Relaxed surfaces of Y3InTe6 (Cmc21)

Miller indices refer to the conventional cell with roughly a = 12.2 Å, b = 15.1 Å, c = 7.4 Å. A slab's termination, or an adsorbate's site, needn't be the most stable one. Unless it was free, the lattice is the bulk crystal's, which may come from another functional.

A (110) slab (4 In, 24 Te and 12 Y atoms), relaxed in r2SCAN:
40
Lattice="7.3665 0 0 0 9.6629 0 0 0 33.5305" pbc="T T F"
Te 2.818 7.662 7.642
Te 2.681 2.437 8.131
Y 3.872 5.071 8.728
Te 6.82 0.471 8.955
In 4.088 0.14 9.079
Te 6.543 4.819 9.872
Y 0.749 7.6 10.026
Y 1.267 2.565 10.949
Te 2.556 5.413 11.287
Te 2.664 9.514 11.528
Te 6.27 7.791 12.529
Y 5.092 4.888 12.938
Te 6.547 2.144 13.127
Te 2.896 2.893 13.926
Y 4.355 0.228 14.144
Te 3.206 7.055 14.724
In 0.436 7.258 14.81
Te 6.29 5.121 15.823
Y 0.638 2.52 15.886
Te 6.597 9.273 16.41
Te 2.913 0.389 17.12
Y 4.322 7.143 17.645
Te 2.607 4.542 17.708
In 4.119 2.405 18.72
Te 6.889 2.608 18.806
Y 0.672 9.435 19.387
Te 6.579 6.77 19.605
Te 2.864 7.519 20.403
Y 1.408 4.775 20.593
Te 2.587 1.872 21.002
Te 6.347 0.149 22.002
Te 6.239 4.25 22.244
Y 4.95 7.098 22.581
Y 4.433 2.062 23.504
Te 2.86 4.844 23.658
In 0.404 9.523 24.451
Te 3.136 9.192 24.576
Y 0.189 4.592 24.803
Te 6.365 7.226 25.399
Te 6.501 2 25.889

A (110) slab (4 In, 24 Te and 12 Y atoms), relaxed in r2SCAN:
40
Lattice="7.3665 0 0 0 9.6629 0 0 0 33.2134" pbc="T T F"
Te 6.069 7.517 7.545
Te 6.575 2.193 8.268
Y 4.997 4.739 8.636
Te 2.835 2.729 8.943
Y 4.533 0.27 9.367
Te 3.039 7.144 9.615
In 0.264 7.22 9.798
Y 0.629 2.459 10.974
Te 6.36 5.124 11.219
Te 6.583 9.208 11.561
Te 2.879 0.373 12.223
Y 4.242 7.126 12.671
Te 2.575 4.512 12.772
In 4.092 2.391 13.81
Te 6.858 2.553 13.954
Y 0.619 9.388 14.551
Te 6.487 6.693 14.738
Te 2.845 7.511 15.412
Y 1.35 4.756 15.684
Te 2.572 1.878 16.106
Te 6.256 0.175 17.107
Y 5.033 6.96 17.529
Te 6.529 4.205 17.802
Te 2.804 5.022 18.476
Y 4.302 2.328 18.663
Te 3.175 9.163 19.259
In 0.409 9.325 19.403
Te 6.259 7.203 20.441
Y 0.559 4.589 20.542
Te 6.562 1.68 20.991
Te 2.9 2.507 21.652
Te 2.677 6.591 21.995
Y 4.312 9.256 22.24
In 3.948 4.496 23.416
Te 6.722 4.571 23.598
Y 0.85 1.783 23.846
Te 6.519 8.987 24.27
Y 1.313 6.977 24.577
Te 2.892 9.523 24.945
Te 2.386 4.199 25.668

A (221) slab (6 In, 36 Te and 18 Y atoms), relaxed in r2SCAN with the first 22 atoms held:
60
Lattice="9.6629 0 0 2.0529 17.499 0 0 0 26.8878" pbc="T T F"
Te 9.115 3.516 11.288
Te 1.647 7.321 11.625
Te 5.048 2.871 11.735
Te 7.178 6.746 11.978
Y 2.31 4.173 12.357
Te 6.591 10.855 12.392
In 4.459 12.671 12.362
Y 4.579 8.261 12.804
Te 8.721 15.218 12.947
Te 2.459 10.775 13.062
Y 4.769 0.127 13.276
Y 9.189 12.239 13.424
Te 1.877 1.34 13.587
In 9.31 7.478 13.64
Te 4.654 15.082 13.72
Y 6.947 4.176 13.785
Y 11.459 16.327 13.871
Te 7.543 1.2 14.341
Te 4.173 5.591 14.316
Te 9.839 4.965 14.757
Te 9.115 9.718 15.263
Te 1.647 13.523 15.6
Te 1.965 0.873 7.537
Te 7.033 14.048 7.797
Te 7.117 0.58 8.027
Te 6.712 4.682 8.093
Te 8.952 8.993 8.662
Y 4.503 15.501 8.694
Y 4.582 2.085 8.899
In 4.687 6.265 8.915
Te 2.45 4.625 9.067
In 9.472 1.262 9.441
Y 6.989 11.351 9.383
Te 4.58 8.956 9.474
Te 3.935 12.51 9.523
Y 9.111 6.102 9.63
Y 8.804 15.529 9.84
Y 1.752 10.152 10.13
Te 9.632 12.56 10.345
Te 6.202 16.972 10.465
Te 2.135 16.188 10.65
Te 4.771 9.064 15.697
Te 7.203 13.025 15.851
In 2.26 1.535 16.424
Te 6.436 17.113 16.42
Y 4.526 14.431 16.68
Y 2.179 10.402 16.951
Te 2.471 16.953 16.982
Te 6.786 3.788 17.155
Y 7.14 0.665 17.262
Y 4.566 6.293 17.256
Y 6.853 10.416 17.513
Y 9.394 5.606 17.661
In 9.286 13.712 17.731
Te 2.332 3.846 17.957
Te 1.965 7.615 18.208
Te 7.125 7.492 18.502
Te 4.338 11.996 18.479
Te 9.55 11.196 18.908
Te 9.018 15.949 19.265

A (021) slab (4 In, 24 Te and 12 Y atoms), relaxed in r2SCAN with the first 13 atoms held:
40
Lattice="12.1273 0 0 -6.0636 10.5294 0 0 0 25.8585" pbc="T T F"
Te 0 1.624 11.042
Te 4.075 1.592 11.068
Te 8.052 1.592 11.068
In 0 7.634 12.019
Te 0 4.945 12.945
Te 4.075 4.971 12.914
Te 8.052 4.971 12.914
Y 6.064 2.536 13.229
Te -3.944 9.377 13.35
Te 3.944 9.377 13.35
In 0 0.641 13.711
Te 0 9.746 13.817
Y 6.064 7.113 13.903
Te -2.007 10.083 7.623
Te 2.007 10.083 7.623
Te 3.961 4.084 7.989
Te 8.166 4.084 7.989
Y 0 7.812 8.323
Te 0 4.685 8.434
Y 6.064 1.689 8.69
In 6.064 5.596 8.748
Te 6.064 7.975 10.107
Y -3.659 9.89 10.142
Y 3.659 9.89 10.142
Te -2.201 7.265 10.369
Te 2.201 7.265 10.369
Y -2.157 4.056 10.533
Y 2.157 4.056 10.533
Y -2.167 4.671 15.221
Y 2.167 4.671 15.221
Te 3.799 1.899 15.564
Te 8.328 1.899 15.564
Te 0 2.451 15.854
Y -2.067 8.937 15.889
Y 2.067 8.937 15.889
Te 0 6.588 16.419
Te 4.053 6.765 16.397
Te 8.075 6.765 16.397
In 6.064 1.662 17.054
Te 0 9.731 18.18

A (131) slab (6 In, 36 Te and 18 Y atoms), relaxed in r2SCAN with the first 22 atoms held:
60
Lattice="12.1506 0 0 -1.586 14.1003 0 0 0 27.004" pbc="T T F"
Te 9.512 8.117 11.508
Te 5.278 5.678 11.573
Te 4.042 12.679 12.133
Y 2.391 4.413 12.579
Te 0.29 10.37 12.591
Te 11.496 4.92 12.794
In 6.654 11.94 12.819
Y 10.504 2.035 12.897
Te 7.394 2.27 12.944
Te 6.158 9.27 13.504
Y 3.138 10.133 13.753
In 6.616 4.796 13.869
Te 2.274 7.174 13.877
Y 4.605 0.847 14.014
Y -0.828 7.763 13.981
Te 1.407 1.649 14.083
Y -1.019 12.569 14.332
Te 8.174 13.554 14.486
Te 8.445 6.445 15.145
Te 4.286 3.897 15.229
Te 1.827 12.467 15.431
Te 9.744 10.029 15.496
Te 0.205 0.625 7.351
Te -0.567 8.416 8.091
Te 7.059 0.682 8.351
Te 7.876 5.888 8.651
Te 4.339 9.116 8.83
Te 1.4 11.959 8.94
Y 10.011 0.121 9.029
In 1.94 7.79 9.007
Y 4.367 12.162 9.241
In 1.922 0.388 9.537
Te 1.654 5.152 9.565
Y 10.726 5.887 9.902
Te 7.49 11.291 9.915
Te 9.961 2.89 10.001
Y 6.88 3.316 10.064
Y 10.837 10.599 10.123
Y 6.734 8.06 10.481
Te 3.81 2.052 10.993
Te 10.39 13.571 11.359
Te 10.219 2.992 16.024
Te 3.867 9.118 16.629
Te 6.038 0.601 16.703
Y 2.909 6.224 16.759
Y 7.008 8.884 16.808
In 0.637 2.047 16.852
Te -0.163 6.6 16.928
Te 10.437 13.553 17.428
Y 9.029 0.467 17.48
Y 3.489 11.782 17.819
Y 9.053 5.326 17.857
In -0.862 9.248 17.912
Y 5.366 3.224 18.056
Te 6.541 11.665 18.128
Te 5.799 6.16 18.172
Te 2.322 3.611 18.517
Te 8.965 8.136 19.107
Te 1.037 10.769 19.244
Te 8.091 2.806 19.352
